Relaxed surfaces of NdW2O7 (I4/mmm)

Miller indices refer to the conventional cell with roughly a = 3.8 Å, c = 17.6 Å. A slab's termination, or an adsorbate's site, needn't be the most stable one. Unless it was free, the lattice is the bulk crystal's, which may come from another functional.

A (001) slab (2 Nd, 14 O and 4 W atoms), relaxed in r2SCAN with the first 8 atoms held:
20
Lattice="3.8383 0 0 0 3.8383 0 0 0 31.7187" pbc="T T F"
O 1.919 0 13.449
O 0 1.919 13.449
W 0 0 13.875
O 0 0 15.564
O 1.919 1.919 16.155
W 1.919 1.919 17.843
O 1.919 0 18.269
O 0 1.919 18.269
O 0 0 7.752
W 0 0 9.436
O 1.919 0 9.863
O 0 1.919 9.863
O 0 0 11.663
Nd 1.919 1.919 11.664
Nd 0 0 20.054
O 1.919 1.919 20.056
O 1.919 0 21.856
O 0 1.919 21.856
W 1.919 1.919 22.283
O 1.919 1.919 23.967
